Relaxed structures from a DFT study of N on O's site in amorphous In-Ga-Zn oxide (In:Ga:Zn = 4:2:3)

They can include metastable forms and reference structures, such as a clean host or a free molecule. Learned potentials proposed many of the starting structures, and made any amorphous part.

A periodic cell (Ga16In32NO95Zn24, charge -1), relaxed in HSE06:
168
Lattice="12.8314 0 0 0 12.8314 0 0 0 12.8314" pbc="T T T"
Zn 0.652 1.518 0.175
In 6.74 1.623 0.196
O 4.874 2.675 0.161
Zn 7.294 9.451 0.187
O 0.756 12.324 0.222
O 5.45 10.345 0.27
O 12.377 4.505 0.38
O 2.201 9.398 0.419
O 9.628 12.521 0.458
Zn 4.085 8.997 0.562
O 8.541 2.645 0.684
O 6.282 5.642 0.786
Zn 8.36 6.114 0.821
O 2.014 2.334 1.077
In 1.741 4.392 1.077
O 1.934 6.53 1.056
In 3.728 1.067 1.188
O 7.831 7.913 1.222
In 10.292 1.593 1.544
Zn 5.284 4.102 1.483
O 11.831 7.13 1.475
O 5.823 0.467 1.597
In 1.632 10.951 1.621
Zn 11.4 9.098 1.655
O 7.704 10.666 1.752
O 9.132 5.024 2.222
O 4.668 7.897 2.21
In 5.737 11.279 2.221
O 3.529 11.723 2.153
In 11.358 5.025 2.291
Zn 3.469 6.414 2.347
Zn 6.39 7.048 2.291
O 3.573 4.505 2.364
In 9.382 11.631 2.394
O 11.229 12.701 2.437
O 6.475 3.14 2.635
O 0.368 9.431 2.627
In 0.789 7.335 2.74
O 11.164 3.02 2.831
Ga 8.268 3.341 2.766
Zn 8.119 8.935 2.907
O 0.599 5.137 3.02
O 10.023 9.638 2.987
O 3.877 1.459 3.299
O 8.873 1.576 3.264
Zn 5.881 1.416 3.496
O 1.143 11.9 3.479
O 6.157 9.656 3.691
O 7.709 7.086 3.823
Ga 12.323 12.616 3.845
Zn 3.504 3.251 3.912
O 10.861 6.227 3.981
O 2.628 7.3 3.967
Ga 9.066 5.873 4.126
In 4.379 8.602 4.172
O 5.532 12.295 4.184
In 3.356 12.371 4.186
O 8.613 11.772 4.352
O 1.698 2.762 4.501
O 8.817 4.038 4.493
Ga 0.745 4.29 4.634
In 0.646 10.048 4.661
In 10.57 2.665 4.835
O 2.991 10.131 4.797
O 0.197 7.862 4.894
Zn 10.008 10.109 4.972
O 11.665 11.244 4.98
Ga 8.255 0.639 5.136
O 12.361 1.105 5.114
O 6.9 1.975 5.268
O 5.378 7.203 5.282
In 6.781 10.887 5.305
O 12.005 3.992 5.536
O 4.338 3.765 5.58
Ga 1.245 1.525 5.774
Zn 5.094 5.438 5.838
In 11.321 6.991 5.872
O 2.224 12.827 5.884
O 9.82 1.097 5.988
O 9.211 6.584 6.047
In 1.828 7.136 6.004
O 8.262 9.388 5.98
Zn 7.775 3.607 6.108
O 1.642 5.106 6.063
In 7.253 7.454 6.124
Zn 11.239 12.64 6.438
Zn 5.479 2.269 6.561
O 11.032 8.976 6.577
Ga 3.349 9.959 6.638
O 5.192 10.38 6.565
O 7.37 12.501 6.584
O 6.896 5.261 6.669
O 1.027 10.211 6.721
O 3.364 8.13 6.927
O 9.524 3.529 7.071
O 3.795 1.896 7.309
O 1.12 2.41 7.405
In 2.931 3.856 7.394
In 12.48 3.95 7.562
Zn 9.467 5.41 7.579
Zn 9.405 9.444 7.644
Zn 1.647 11.998 7.612
O 11.463 5.823 7.691
Ga 12.56 9.287 7.656
O 4.338 5.442 7.84
O 0.596 7.678 7.757
O 10.098 11.513 7.816
O 12.557 12.667 7.937
Ga 8.398 12.17 8.058
O 3.208 10.891 8.206
O 6.533 2.846 8.264
Ga 4.332 7.247 8.301
O 6.154 7.672 8.273
In 5.376 11.429 8.336
In 6.343 4.91 8.734
O 7.388 10.78 8.678
In 9.599 2.467 8.765
O 11.695 2.479 8.847
O 1.298 4.745 8.79
Ga 3.727 1.329 9.046
O 8.382 0.839 9.129
Ga 0.317 1.3 9.186
O 8.41 5.199 9.167
Ga 11.505 11.684 9.225
O 2.072 0.463 9.263
In 0.134 6.429 9.286
O 9.085 8.456 9.266
O 11.865 9.854 9.259
N 5.23 0.314 9.546
Ga 6.692 1.54 9.649
O 3.243 7.615 9.728
O 3.585 3.014 9.767
In 7.002 9.034 9.804
Zn 3.214 9.55 9.789
O 5.127 10.149 10.125
Zn 1.895 3.758 10.382
In 8.988 6.601 10.51
O 12.572 12.695 10.486
O 11.812 5.263 10.576
O 1.709 10.334 10.609
O 5.507 5.157 10.658
O 10.266 11.591 10.68
O 9.852 2.821 10.778
O 0.704 2.332 10.873
In 10.245 9.479 10.884
O 7.003 2.703 11.117
In 1.792 12.272 11.126
O 0.69 7.415 11.197
O 7.177 7.459 11.201
In 11.757 3.317 11.369
Zn 4.495 3.657 11.363
O 8.216 10.006 11.453
In 5.206 11.787 11.486
O 10.453 7.581 11.573
O 6.947 0.032 11.721
In 2.644 6.788 11.679
Zn 8.563 11.921 11.699
Ga 8.529 3.502 11.795
O 2.627 4.716 11.91
Ga 5.878 6.412 11.934
Zn 0.71 9.35 11.909
O 8.963 5.216 12.098
O 3.515 12.81 12.17
In 12.005 6.445 12.331
O 4.435 7.447 12.302
In 11.528 12.198 12.367
O 11.741 9.983 12.649
O 11.606 1.607 12.758
